Relaxed structures from a DFT study of Al substituting for Si at the coincidence interface of B20 CoSi(001) with O-terminated α-quartz SiO2(0001)

They can include metastable forms and reference structures, such as a clean host or a free molecule. Learned potentials proposed many of the starting structures, and made any amorphous part.

A periodic cell (AlCo81O84Si115), relaxed in r2SCAN with the first 53 atoms held:
281
Lattice="8.7644 0 0 -4.3822 17.5288 0 0.4487 0.4788 22.386" pbc="T T T"
Si 4.961 2.106 0.055
Si 5.24 7.024 0.192
Co 1.742 8.999 0.379
Si 0.798 11.449 0.407
Si 0.875 2.585 0.453
Si -3.545 15.672 0.505
Si 0.904 15.664 0.513
Co 1.72 0.313 0.612
Co 6.08 4.742 0.554
Co 1.71 4.808 0.555
Si 0.775 6.864 0.585
Co 6.117 9.206 0.722
Co 1.696 13.531 0.729
Co 6.09 0.322 0.773
Co -2.66 13.545 0.801
Si -0.496 4.602 1.247
Si 8.269 0.207 1.279
Si -0.508 8.976 1.32
Si 3.877 13.313 1.329
Si 3.868 0.141 1.441
Co 3.057 2.437 1.383
Si 3.843 4.599 1.356
Co -1.408 6.84 1.446
Co 3.075 6.915 1.446
Si 3.875 9.056 1.356
Co -1.292 11.284 1.366
Si -0.504 13.457 1.439
Co 7.423 2.461 1.516
Co 2.893 11.208 1.535
Co -1.381 15.606 1.588
Co 3.031 15.618 1.562
Si 5.923 9.866 20.24
Si 1.779 1.91 20.289
Si 1.935 6.838 20.293
Si 1.665 12.05 20.29
Si -2.712 14.77 20.303
Si 1.408 17.558 20.334
Si 5.902 5.007 20.362
O 5.599 11.293 20.96
O 2.257 5.487 21.055
O 2.32 0.68 21.152
O 5.605 1.396 21.216
O 0.958 2.953 21.24
O -2.026 13.551 21.185
O 5.63 6.295 21.336
O 5.339 15.816 21.296
O 1.158 16.252 21.252
O 1.503 8 21.426
O 6.083 8.739 21.401
O 1.635 10.843 21.438
O 1.351 13.187 21.415
O 6.093 3.86 21.544
Si -2.283 12.115 22.076
Co 0.835 1.567 2.689
Co 5.19 1.589 2.739
Si 1.707 3.799 2.689
Si 6.035 3.793 2.653
Co 0.838 5.945 2.708
Co 5.184 5.955 2.683
Si 1.688 8.203 2.69
Si 6.04 8.175 2.727
Co 0.755 10.289 2.694
Co 5.197 10.342 2.789
Si -2.734 12.516 2.777
Si 1.66 12.569 2.794
Co 0.803 14.727 2.845
Co 5.151 14.713 2.786
Si -2.723 16.946 2.788
Si 1.687 16.943 2.817
Si -1.331 5.953 3.523
Si 3.066 5.979 3.538
Si -1.355 10.36 3.544
Si 3.051 1.59 3.562
Si 7.441 1.592 3.574
Co -0.406 3.727 3.595
Co 3.935 3.716 3.603
Co -0.443 8.101 3.616
Co 3.939 8.121 3.634
Si 3.044 10.357 3.584
Si -1.352 14.741 3.65
Si 3.039 14.737 3.638
Co -0.461 12.486 3.677
Co 3.912 12.483 3.685
Co -0.452 16.878 3.706
Co 3.941 16.889 3.682
Co 1.739 0.28 4.946
Si 5.259 2.402 4.945
Co 1.758 4.639 4.869
Co 6.13 4.629 4.854
Si 0.883 6.783 4.92
Si 5.256 6.769 4.913
Co 1.732 9.035 4.883
Co 6.103 9.027 4.894
Co -2.66 13.413 4.944
Co 6.131 0.265 4.955
Si 0.873 2.406 4.952
Si 0.854 11.167 4.963
Si 5.244 11.175 4.99
Co 1.726 13.405 4.974
Si -3.534 15.571 5.02
Si 0.861 15.567 5.042
Si -0.496 4.602 5.72
Si 3.892 4.588 5.731
Si -0.529 8.985 5.738
Si 3.857 0.221 5.85
Si 8.242 0.213 5.837
Co 3.018 2.439 5.834
Co 7.397 2.461 5.812
Co -1.374 6.826 5.758
Co 3.018 6.833 5.792
Si 3.869 8.979 5.765
Co 2.969 11.223 5.85
Si -0.517 13.377 5.816
Si 3.864 13.356 5.819
Co -1.381 11.229 5.853
Co -1.393 15.645 5.878
Co 2.99 15.625 5.89
Co 5.208 1.526 7.077
Co 0.756 1.553 7.093
Si 1.7 3.753 7.115
Co 0.84 5.915 7.053
Co 5.211 5.915 7.051
Si 1.699 8.13 7.132
Si 6.063 8.149 7.091
Co 0.814 10.243 7.064
Co 5.164 10.285 7.111
Co 5.147 14.707 7.144
Si 6.099 3.735 7.167
Si -2.731 12.542 7.193
Co 0.812 14.684 7.153
Si 1.645 12.482 7.339
Si -2.72 16.945 7.255
Si 1.661 16.956 7.307
Co -0.409 3.794 7.937
Co 3.957 3.761 7.914
Si -1.286 6.002 7.907
Si 3.061 5.957 7.921
Co -0.443 8.096 7.933
Si 2.993 10.287 7.93
Si 2.965 14.645 7.94
Si -1.395 14.679 7.897
Si 7.413 1.542 8.026
Co 3.907 8.076 8.035
Si -1.239 10.422 8.035
Co 3.901 12.471 8.014
Co -0.534 12.596 8.04
Si 3.178 1.633 8.064
Co 3.902 16.895 8.142
Co -0.476 16.843 8.233
Co 1.705 0.502 9.218
Co 1.721 4.673 9.247
Co 6.19 4.74 9.186
Co 6.146 9.044 9.167
Si 5.318 6.807 9.318
Co -2.759 13.334 9.339
Si 0.842 6.811 9.417
Co 1.772 8.912 9.386
Si 5.238 11.103 9.443
Co 1.648 15.905 9.366
Si 0.785 2.508 9.521
Co 0.673 11.086 9.459
Co 5.581 0.778 9.596
Co 1.896 13.284 9.586
Co -0.364 14.578 9.837
Al -2.723 15.746 9.773
Co 7.186 2.732 9.856
Si 4.065 4.693 9.92
Co 3.823 14.968 9.875
Si -0.498 9.118 9.993
Co 2.936 11.068 9.974
Co 3.115 2.562 10.118
Co -1.304 6.998 10.13
Si 4.025 9.027 10.143
Si -0.479 4.75 10.171
Co 3.001 6.69 10.216
Si 3.198 17.322 10.276
Si -0.909 12.478 10.401
Si -0.844 17.731 10.448
Si 4.088 12.903 10.6
Si 1.736 14.705 11.264
Si 5.724 2.085 11.383
Si 1.937 5.1 11.403
Si 1.598 10.004 11.413
O 4.048 8.065 11.573
O 3.839 17.646 11.767
O 0.245 4.957 11.886
O 0.199 14.998 11.899
O 4.28 2.689 11.99
O 7.152 6.791 11.988
O -1.236 12.103 11.987
O -1.116 17.177 12.015
O 0.149 9.92 12.236
O 4.28 12.71 12.232
O 2.519 14.642 12.703
O 6.542 1.848 12.799
O 2.565 4.493 12.774
O 2.516 9.738 12.765
Si -0.66 5.973 12.935
Si -0.448 16.054 12.981
Si 7.89 0.982 13.107
Si 3.632 8.616 13.072
Si -0.538 11.137 13.079
Si 3.674 3.447 13.313
Si 3.664 13.696 13.351
O 0.367 1.92 13.565
O 0.481 6.835 13.68
O 4.887 9.289 13.792
O 0.56 12.012 13.878
O 4.81 14.651 13.922
O -1.436 15.222 13.946
O 0.653 16.793 13.886
O 7.378 4.986 13.986
O 3.026 7.429 13.985
O 4.818 4.258 14.072
O -1.532 10.412 14.095
O 2.929 2.349 14.216
O 3.154 17.518 14.331
O 3.025 12.8 14.522
Si 1.441 2.036 14.786
Si 1.648 7.062 14.768
Si 6.045 9.644 14.848
Si 6.153 4.547 14.938
Si -2.646 14.636 14.85
Si 1.765 17.068 15.025
Si 1.63 12.222 15.074
O -2.384 13.139 15.431
O 1.486 0.615 15.519
O 6.555 8.274 15.541
O 1.873 5.724 15.623
O 6.548 3.196 15.717
O 1.214 8.274 15.738
O 1.07 3.215 15.824
O 1.964 10.808 15.757
O 2.067 15.701 15.819
O 5.623 0.718 16.008
O 5.83 5.747 15.968
O 5.511 10.666 15.979
O -2.933 15.57 16.121
O 1.036 13.277 16.153
Si 5.89 12.114 16.6
Si 1.445 4.552 16.653
Si 6.105 7.183 16.653
Si 1.479 9.569 16.655
Si -2.998 17.065 16.706
Si 6.012 2.094 16.779
Si 1.475 14.655 16.895
O 4.727 7.674 17.338
O 4.543 12.624 17.324
O 0.1 9.976 17.384
O 4.717 2.685 17.532
O 0.116 4.959 17.477
O 4.375 17.211 17.519
O 2.708 4.364 17.636
O 0.17 15.31 17.567
O -1.693 17.256 17.63
O 2.633 9.266 17.732
O -1.669 11.94 17.677
O 7.21 1.822 17.818
O 7.28 7.043 17.755
O 2.626 14.339 17.986
Si 3.825 8.447 18.429
Si -0.632 10.954 18.433
Si 3.793 3.564 18.526
Si -0.529 5.991 18.541
Si 3.787 13.364 18.542
Si -0.664 16.356 18.481
Si 8.178 0.772 18.578
O 0.702 1.541 19.131
O 0.348 17.435 19.128
O 4.738 9.513 19.229
O 0.463 11.842 19.234
O 4.748 4.624 19.324
O 0.655 6.786 19.282
O 4.904 14.189 19.342
O 3.21 7.389 19.463
O -1.434 10.007 19.471
O 3.052 12.268 19.503
O -1.502 15.44 19.502
O 3.049 2.627 19.576
O 7.304 5.183 19.595
O 2.912 17.571 19.721

A periodic cell (AlCo81O84Si115), relaxed in r2SCAN with the first 53 atoms held:
281
Lattice="8.7644 0 0 -4.3822 17.5288 0 0.4487 0.4788 22.386" pbc="T T T"
Si 4.961 2.106 0.055
Si 5.24 7.024 0.192
Co 1.742 8.999 0.379
Si 0.798 11.449 0.407
Si 0.875 2.585 0.453
Si -3.545 15.672 0.505
Si 0.904 15.664 0.513
Co 1.72 0.313 0.612
Co 6.08 4.742 0.554
Co 1.71 4.808 0.555
Si 0.775 6.864 0.585
Co 6.117 9.206 0.722
Co 1.696 13.531 0.729
Co 6.09 0.322 0.773
Co -2.66 13.545 0.801
Si -0.496 4.602 1.247
Si 8.269 0.207 1.279
Si -0.508 8.976 1.32
Si 3.877 13.313 1.329
Si 3.868 0.141 1.441
Co 3.057 2.437 1.383
Si 3.843 4.599 1.356
Co -1.408 6.84 1.446
Co 3.075 6.915 1.446
Si 3.875 9.056 1.356
Co -1.292 11.284 1.366
Si -0.504 13.457 1.439
Co 7.423 2.461 1.516
Co 2.893 11.208 1.535
Co -1.381 15.606 1.588
Co 3.031 15.618 1.562
Si 5.923 9.866 20.24
Si 1.779 1.91 20.289
Si 1.935 6.838 20.293
Si 1.665 12.05 20.29
Si -2.712 14.77 20.303
Si 1.408 17.558 20.334
Si 5.902 5.007 20.362
O 5.599 11.293 20.96
O 2.257 5.487 21.055
O 2.32 0.68 21.152
O 5.605 1.396 21.216
O 0.958 2.953 21.24
O -2.026 13.551 21.185
O 5.63 6.295 21.336
O 5.339 15.816 21.296
O 1.158 16.252 21.252
O 1.503 8 21.426
O 6.083 8.739 21.401
O 1.635 10.843 21.438
O 1.351 13.187 21.415
O 6.093 3.86 21.544
Si -2.283 12.115 22.076
Co 0.839 1.568 2.685
Co 5.192 1.591 2.736
Si 1.708 3.799 2.69
Si 6.036 3.793 2.654
Co 0.838 5.943 2.71
Co 5.184 5.953 2.685
Si 1.688 8.2 2.693
Si 6.039 8.173 2.729
Co 0.755 10.286 2.696
Co 5.195 10.339 2.793
Si -2.737 12.512 2.778
Si 1.662 12.566 2.797
Co 0.804 14.724 2.84
Co 5.152 14.711 2.781
Si -2.719 16.946 2.783
Si 1.689 16.942 2.812
Si -1.33 5.95 3.525
Si 3.065 5.976 3.541
Si -1.356 10.354 3.545
Si 3.055 1.591 3.559
Si 7.446 1.594 3.569
Co -0.404 3.727 3.597
Co 3.936 3.715 3.604
Co -0.443 8.096 3.62
Co 3.938 8.117 3.638
Si 3.042 10.356 3.588
Si -1.351 14.735 3.644
Si 3.041 14.734 3.634
Co -0.46 12.478 3.673
Co 3.91 12.481 3.695
Co -0.449 16.877 3.699
Co 3.949 16.895 3.67
Co 1.744 0.282 4.934
Co 6.14 0.271 4.938
Si 5.262 2.401 4.944
Co 1.759 4.634 4.874
Co 6.132 4.625 4.859
Si 0.882 6.777 4.927
Si 5.256 6.763 4.919
Co 1.732 9.031 4.89
Co 6.101 9.02 4.899
Co -2.656 13.406 4.942
Si 0.878 2.403 4.953
Si 0.856 11.165 4.969
Si 5.241 11.171 4.997
Co 1.733 13.401 4.978
Si -3.531 15.564 5.006
Si 0.868 15.567 5.03
Si -0.495 4.593 5.728
Si 3.893 4.578 5.736
Si -0.531 8.977 5.743
Si 3.867 0.216 5.838
Si 8.252 0.213 5.83
Co 3.024 2.429 5.836
Co 7.403 2.455 5.81
Co -1.375 6.814 5.766
Co 3.018 6.824 5.8
Si 3.867 8.971 5.772
Co -1.383 11.216 5.848
Si -0.519 13.36 5.808
Si 3.865 13.364 5.84
Co 3.001 15.64 5.834
Co 2.968 11.219 5.862
Co -1.394 15.647 5.857
Co 0.782 1.541 7.102
Co 5.223 1.508 7.073
Si 1.704 3.738 7.121
Co 0.842 5.898 7.063
Co 5.213 5.9 7.06
Si 1.699 8.121 7.137
Si 6.064 8.137 7.1
Co 0.812 10.236 7.069
Co 5.166 10.271 7.113
Co 0.763 14.687 7.117
Co 5.194 14.713 7.13
Si 6.101 3.722 7.172
Si -2.727 12.537 7.202
Si -2.715 16.933 7.224
Si 1.698 16.925 7.3
Si 1.64 12.489 7.369
Co 3.958 3.739 7.918
Si 3.061 5.94 7.929
Si -1.288 5.982 7.918
Co -0.443 8.08 7.935
Si 2.992 10.275 7.939
Si -1.376 14.678 7.882
Si 7.409 1.532 8.002
Co -0.406 3.767 7.954
Co 3.909 8.063 8.047
Si -1.247 10.413 8.035
Co 3.92 12.418 8.024
Co -0.551 12.575 8.04
Al 2.953 14.64 7.968
Si 3.18 1.596 8.07
Co 3.914 16.922 8.133
Co -0.434 16.863 8.171
Co 1.712 0.388 9.229
Co 6.19 4.71 9.2
Co 6.147 9.042 9.176
Co 1.729 4.644 9.258
Si 5.32 6.787 9.326
Co -2.759 13.387 9.345
Si 0.845 6.791 9.417
Co 1.768 8.9 9.391
Co 0.682 11.087 9.442
Si 0.808 2.448 9.516
Si 5.247 11.112 9.465
Co 1.647 16.004 9.46
Co 5.466 0.852 9.593
Co 1.83 13.282 9.652
Si -2.704 15.715 9.732
Co 7.222 2.662 9.874
Si 4.058 4.667 9.924
Co -0.523 14.853 9.908
Co 3.942 15.07 9.921
Si -0.495 9.106 9.989
Co 2.928 11.059 9.988
Co 3.114 2.516 10.103
Co -1.304 6.983 10.128
Si 4.024 9.024 10.149
Si -0.477 4.724 10.166
Co 3.002 6.675 10.218
Si 3.163 17.519 10.228
Si -0.802 12.61 10.377
Si -0.846 17.615 10.477
Si 4.031 12.944 10.554
Si 1.658 14.743 11.29
Si 5.688 2.119 11.391
Si 1.925 5.101 11.411
Si 1.586 9.994 11.413
O 4.044 8.06 11.578
O 3.816 17.703 11.746
O 0.233 4.948 11.886
O -1.182 12.188 11.942
O 4.252 2.711 12.006
O 7.146 6.79 11.985
O 0.153 14.993 12.001
O -1.113 17.215 12.083
O 0.122 9.955 12.209
O 4.264 12.756 12.185
O 2.54 14.711 12.675
O 6.522 1.885 12.799
O 2.547 4.51 12.79
O 2.477 9.703 12.775
Si -0.67 5.969 12.932
Si -0.559 11.181 13.045
Si 7.873 1.016 13.101
Si 3.613 8.598 13.075
Si -0.472 16.085 13.056
Si 3.654 3.465 13.333
Si 3.653 13.726 13.321
O 0.352 1.947 13.575
O 0.468 6.832 13.683
O 4.848 9.287 13.81
O 0.531 12.014 13.894
O 4.806 14.651 13.926
O 0.641 16.819 13.945
O 7.366 4.981 13.978
O 3.018 7.401 13.98
O -1.6 10.459 14.018
O -1.459 15.275 14.033
O 4.801 4.271 14.092
O 2.915 2.366 14.235
O 3.148 17.541 14.318
O 3 12.812 14.472
Si 1.427 2.039 14.797
Si 1.638 7.056 14.769
Si 6.03 9.666 14.829
Si 6.145 4.562 14.944
Si -2.678 14.65 14.888
Si 1.623 12.233 15.065
Si 1.782 17.086 15.052
O 1.482 0.605 15.508
O 6.568 8.306 15.528
O -2.389 13.154 15.454
O 1.854 5.718 15.627
O 6.545 3.219 15.733
O 1.222 8.282 15.73
O 1.97 10.823 15.753
O 2.097 15.716 15.835
O 1.058 3.203 15.853
O 5.657 0.731 16.047
O 5.838 5.779 15.959
O 5.515 10.678 15.976
O 1.047 13.293 16.148
O -3.006 15.566 16.163
Si 6.113 7.215 16.642
Si 1.482 9.58 16.647
Si 5.884 12.12 16.611
Si 1.429 4.552 16.664
Si -3.025 17.076 16.713
Si 6.01 2.123 16.801
Si 1.48 14.668 16.898
O 4.732 7.7 17.326
O 4.529 12.625 17.326
O 0.098 9.989 17.371
O 4.695 2.704 17.523
O 0.097 4.969 17.475
O 4.342 17.259 17.505
O 0.167 15.326 17.552
O -1.715 17.255 17.635
O 2.688 4.38 17.657
O 2.629 9.275 17.73
O -1.678 11.943 17.691
O 7.282 7.067 17.752
O 7.191 1.878 17.867
O 2.616 14.344 18.003
Si 3.822 8.454 18.425
Si -0.634 10.954 18.433
Si 3.781 3.576 18.532
Si -0.537 6.007 18.54
Si 3.782 13.367 18.547
Si -0.671 16.361 18.478
Si 8.164 0.803 18.588
O 0.703 1.55 19.132
O 0.343 17.436 19.129
O 4.733 9.517 19.234
O 0.463 11.84 19.234
O 4.744 4.629 19.328
O 0.653 6.79 19.284
O 4.903 14.19 19.342
O 3.207 7.39 19.454
O -1.434 10.002 19.468
O 3.054 12.267 19.508
O -1.5 15.435 19.5
O 3.05 2.628 19.581
O 7.298 5.195 19.591
O 2.912 17.577 19.724

A periodic cell (AlCo81O84Si115, net moment 21.4 μB), relaxed in r2SCAN with the first 53 atoms held:
281
Lattice="8.7644 0 0 -4.3822 17.5288 0 0.4487 0.4788 22.386" pbc="T T T"
Si 4.961 2.106 0.055
Si 5.24 7.024 0.192
Co 1.742 8.999 0.379
Si 0.798 11.449 0.407
Si 0.875 2.585 0.453
Si -3.545 15.672 0.505
Si 0.904 15.664 0.513
Co 1.72 0.313 0.612
Co 6.08 4.742 0.554
Co 1.71 4.808 0.555
Si 0.775 6.864 0.585
Co 6.117 9.206 0.722
Co 1.696 13.531 0.729
Co 6.09 0.322 0.773
Co -2.66 13.545 0.801
Si -0.496 4.602 1.247
Si 8.269 0.207 1.279
Si -0.508 8.976 1.32
Si 3.877 13.313 1.329
Si 3.868 0.141 1.441
Co 3.057 2.437 1.383
Si 3.843 4.599 1.356
Co -1.408 6.84 1.446
Co 3.075 6.915 1.446
Si 3.875 9.056 1.356
Co -1.292 11.284 1.366
Si -0.504 13.457 1.439
Co 7.423 2.461 1.516
Co 2.893 11.208 1.535
Co -1.381 15.606 1.588
Co 3.031 15.618 1.562
Si 5.923 9.866 20.24
Si 1.779 1.91 20.289
Si 1.935 6.838 20.293
Si 1.665 12.05 20.29
Si -2.712 14.77 20.303
Si 1.408 17.558 20.334
Si 5.902 5.007 20.362
O 5.599 11.293 20.96
O 2.257 5.487 21.055
O 2.32 0.68 21.152
O 5.605 1.396 21.216
O 0.958 2.953 21.24
O -2.026 13.551 21.185
O 5.63 6.295 21.336
O 5.339 15.816 21.296
O 1.158 16.252 21.252
O 1.503 8 21.426
O 6.083 8.739 21.401
O 1.635 10.843 21.438
O 1.351 13.187 21.415
O 6.093 3.86 21.544
Si -2.283 12.115 22.076
Co 0.813 1.568 2.699
Co 5.181 1.575 2.749
Si 1.701 3.801 2.694
Si 6.033 3.771 2.686
Co 0.806 5.927 2.728
Co 5.17 5.914 2.715
Si 6.027 8.149 2.746
Si 1.687 8.173 2.706
Co 0.77 10.277 2.667
Co 5.176 10.333 2.791
Si -2.735 12.512 2.775
Si 1.657 12.56 2.797
Co 5.146 14.698 2.798
Si -2.722 16.948 2.778
Si 1.69 16.937 2.812
Co 0.789 14.715 2.851
Si -1.339 5.96 3.535
Si -1.366 10.348 3.537
Si 3.04 1.595 3.559
Si 7.433 1.585 3.573
Co -0.425 3.713 3.643
Co 3.93 3.714 3.625
Si 3.041 5.971 3.553
Co -0.438 8.11 3.633
Co 3.928 8.102 3.646
Si 3.035 10.344 3.585
Si -1.361 14.733 3.643
Si 3.037 14.739 3.632
Co -0.452 12.469 3.671
Co 3.911 12.482 3.709
Co -0.435 16.877 3.716
Co 3.946 16.89 3.683
Co 1.73 0.293 4.926
Co 6.116 0.292 4.95
Co 1.739 4.639 4.888
Co 6.125 4.627 4.855
Si 0.858 6.774 4.944
Si 5.237 6.764 4.946
Co 6.093 9.017 4.9
Co 1.717 9.052 4.89
Co -2.67 13.414 4.94
Si 0.873 2.413 4.97
Si 5.229 2.409 4.963
Si 0.833 11.164 4.984
Si 5.246 11.17 4.99
Co 1.727 13.398 4.956
Si -3.547 15.559 5.018
Si 0.85 15.562 5.065
Si 8.239 0.208 5.837
Co 7.356 2.472 5.812
Si -0.513 4.608 5.757
Si 3.866 4.581 5.77
Co -1.384 6.826 5.79
Co 2.986 6.828 5.808
Si -0.542 8.984 5.765
Si 3.855 8.963 5.78
Co -1.386 11.218 5.846
Si -0.51 13.364 5.812
Si 3.859 13.378 5.832
Co -1.407 15.638 5.846
Si 3.843 0.214 5.86
Co 3.008 2.429 5.853
Co 2.943 11.241 5.866
Co 2.976 15.623 5.872
Co 0.775 1.543 7.095
Co 5.209 1.506 7.092
Si 1.686 3.747 7.147
Co 0.812 5.91 7.085
Co 5.185 5.894 7.075
Si 6.048 8.138 7.116
Co 0.817 10.241 7.092
Co 5.139 10.293 7.104
Si 6.082 3.736 7.222
Si 1.69 8.125 7.165
Si -2.732 12.532 7.194
Co 0.812 14.683 7.194
Co 5.152 14.713 7.164
Si -2.722 16.941 7.239
Si 1.66 16.938 7.34
Si 1.652 12.491 7.388
Si -1.395 14.649 7.829
Si 7.403 1.526 7.973
Co 3.936 3.722 7.975
Co -0.433 3.786 7.959
Si 3.037 5.962 7.953
Si 7.447 5.994 7.96
Co -0.45 8.092 7.962
Co 3.902 8.099 8.03
Si 2.998 10.298 7.963
Si -1.262 10.404 8.027
Co 3.913 12.472 8.003
Co -0.541 12.569 8.039
Si 2.978 14.697 7.956
Si 3.155 1.592 8.071
Co 3.897 16.922 8.105
Co -0.513 16.818 8.249
Co 6.124 9.064 9.172
Co 1.696 0.446 9.27
Co 1.687 4.647 9.252
Co 6.142 4.729 9.255
Si 5.288 6.823 9.347
Co 1.731 8.945 9.377
Co -2.73 13.4 9.355
Si 0.695 2.459 9.544
Si 0.822 6.798 9.495
Co 0.655 11.142 9.523
Si 5.224 11.125 9.459
Co 1.751 16.008 9.467
Co 5.439 0.869 9.645
Co 1.946 13.4 9.578
Si -2.576 15.75 9.626
Co 7.131 2.67 9.83
Co -0.255 14.536 9.779
Co 4.071 15.078 9.852
Si 3.984 4.745 9.953
Si -0.527 9.107 10.03
Co 2.951 11.089 10.009
Co 3.026 2.514 10.234
Si -0.532 4.725 10.23
Co 3.007 6.748 10.159
Co -1.345 6.999 10.157
Si 4.006 9.046 10.158
Si 3.229 17.681 10.197
Si -1.053 12.369 10.414
Si -0.851 17.655 10.533
Si 4.068 12.935 10.598
Si 1.667 14.783 11.321
Si 5.699 2.176 11.434
Si 1.624 10.044 11.46
Al 1.843 5.109 11.556
O 4.043 8.089 11.588
O 3.819 17.706 11.754
O 0.052 4.874 11.915
O 4.273 2.841 12.008
O 7.083 6.829 12.03
O -1.321 12.073 12.021
O 0.187 14.877 12.083
O -1.147 17.066 12.064
O 4.327 12.814 12.227
O 0.167 9.957 12.269
O 2.633 14.787 12.639
O 6.52 1.891 12.832
O 2.518 9.733 12.814
Si -0.733 5.972 12.949
O 2.537 4.535 12.997
Si 7.876 1.013 13.111
Si 3.639 8.61 13.096
Si -0.566 11.14 13.112
Si -0.461 16.002 13.08
Si 3.678 13.773 13.348
Si 3.646 3.477 13.407
O 0.362 1.934 13.584
O 0.517 6.788 13.598
O 4.893 9.281 13.818
O 0.5 12.058 13.9
O 0.633 16.807 13.935
O 3.033 7.415 13.996
O 4.804 14.687 14.009
O 7.339 5.068 14.087
O -1.523 10.384 14.139
O -1.435 15.217 14.086
O 2.953 2.26 14.21
O 4.822 4.2 14.204
O 3.141 17.533 14.321
O 2.964 12.855 14.457
Si 1.629 7.062 14.742
Si 1.456 2.012 14.792
Si 6.049 9.612 14.881
Si -2.663 14.625 14.945
Si 6.152 4.542 15.036
Si 1.771 17.083 15.047
Si 1.603 12.257 15.066
O 1.457 0.582 15.521
O 6.554 8.227 15.549
O -2.41 13.108 15.467
O 1.816 5.767 15.666
O 1.181 8.315 15.663
O 1.956 10.843 15.742
O 1.121 3.205 15.83
O 6.617 3.195 15.785
O 2.088 15.714 15.834
O 5.646 0.726 16.044
O 5.516 10.624 16.023
O 5.798 5.713 16.088
O 1.032 13.3 16.166
O -2.95 15.538 16.231
Si 1.468 9.583 16.616
Si 5.872 12.082 16.633
Si 1.435 4.556 16.662
Si 6.104 7.172 16.697
Si -3.017 17.065 16.738
Si 6.016 2.102 16.819
Si 1.476 14.675 16.907
O 4.515 12.602 17.333
O 4.738 7.701 17.366
O 0.095 9.987 17.366
O 4.697 2.705 17.52
O 0.092 4.922 17.488
O 4.348 17.227 17.532
O 0.167 15.337 17.563
O 2.698 4.395 17.652
O 2.622 9.258 17.69
O -1.688 11.935 17.712
O -1.709 17.284 17.655
O 7.293 7.05 17.785
O 7.171 1.83 17.904
O 2.619 14.346 18.005
Si 3.812 8.471 18.431
Si -0.63 10.947 18.436
Si 3.783 3.581 18.526
Si -0.524 5.976 18.549
Si 3.781 13.366 18.549
Si -0.672 16.372 18.486
Si 8.166 0.773 18.61
O 0.698 1.539 19.142
O 0.348 17.445 19.129
O 4.719 9.545 19.236
O 0.468 11.84 19.228
O 4.749 4.632 19.322
O 0.672 6.767 19.267
O 4.908 14.188 19.337
O 3.204 7.419 19.473
O -1.429 9.997 19.476
O 3.056 12.272 19.518
O -1.502 15.445 19.505
O 3.043 2.636 19.575
O 7.314 5.18 19.617
O 2.923 17.549 19.754
